KMgRhH6 (F-43m)

This crystal was modelled from NaMgRhH6 (F-43m; itself a constructed crystal) by replacing Na by K.

Our DFT code relaxed the cell in r2SCAN, with our DFT code's soft PAW datasets, plane waves to 500 eV, Gaussian smearing of 0.02 eV. That geometry also served for the hybrid HSE06 (VASP). A copy was also relaxed with PBEsol (our DFT code).

Computing times, on virtual CPUs of a shared AMD EPYC server
Method | k-points | One run
r2SCAN (our DFT code) | 7×7×7 | 22 s on 1 CPU
PBEsol (our DFT code) | 7×7×7 | 14 s on 1 CPU
r2SCAN+SOC (our DFT code) | 7×7×7 | 28 s on 1 CPU
mBEEF (VASP) | 7×7×7 | not given
TPSSh (VASP) | 4×4×4 | not given
HSE06 (VASP) | 4×4×4 | not given
RPA@r2SCAN (VASP) | n/a | not given
HSE06+BSE (VASP) | 7×7×7 | not given
One run is the wall time to compute the 9-atom cell from scratch, at fixed geometry with those k-points, plus any analysis of its bands, orbitals and charges, which differs between methods. The time of a method with +BSE in its name includes its semilocal bands and screening, but not the run whose gap it borrows. The RPA's time for a cell covers about twenty starts of its program, on the primitive cell and several k-meshes, which count as one run.

A machine-learned potential finds that this structure, once disturbed, distorts and gains at least 98 meV per atom.

The crystal is cubic (F-43m). Its primitive cell in extended XYZ format, in Å:
9
Lattice="0 3.6041 3.6041 3.6041 0 3.6041 3.6041 3.6041 0" pbc="T T T"
H 3.754 5.406 5.406
H 5.406 5.406 7.058
H 7.058 5.406 5.406
H 5.406 5.406 3.754
H 5.406 3.754 5.406
H 5.406 7.058 5.406
K 0 0 0
Mg 3.604 3.604 3.604
Rh 5.406 5.406 5.406

Property | r2SCAN | HSE06 | PBEsol
Band gap (eV) | 3.41 | 4.23 | 2.86
Formation energy (eV/atom) | −0.283 | n/a | −0.279
Volume per atom (Å³) | 10.40 | n/a | 10.16
Mean static permittivity | n/a | n/a | 53.6
Harmonic-mean electron mass (m_e) | 0.539 | n/a | 0.522
Mean electronic permittivity | 4.01 | n/a | 4.52

In r2SCAN the gap is indirect; the valence edge is mainly H s and Rh d. Excitons were added by the Bethe-Salpeter equation (HSE06+BSE, in VASP), on r2SCAN bands moved rigidly to the gap of HSE06. In tests, such excitons' binding energies lay 10 to 90% above those of published calculations. The ions are held still. In a polar crystal their screening weakens the real binding, at times severalfold if it is well under 1 eV. The equation's k-mesh and limited bands can put its refractive index 5% off, or 10% near the absorption edge. HSE06's gap is often 1 to 3 eV too narrow in a wide-gap crystal, and about 1 eV in a thin film, which puts the excitons too low by as much, and an index up to 15% too high. In HSE06+BSE, the lowest direct exciton's binding energy is 1.11 eV, the lowest bright exciton's energy is 3.66 eV and the mean refractive index at 589 nm is 2.26. The binding energy counts from the smallest direct gap, and that exciton is dark or weak.

At 0 K, r2SCAN finds it unstable, with imaginary vibration at the zone centre (down to 89i cm⁻¹). The RPA's numerical error is about 5 meV per atom in a crystal with a clear gap and 15 in one without, or at times three times that, so it doesn't resolve smaller differences. In RPA@r2SCAN (VASP), at the r2SCAN geometry, this crystal's formation energy from the elements is −0.210 eV/atom.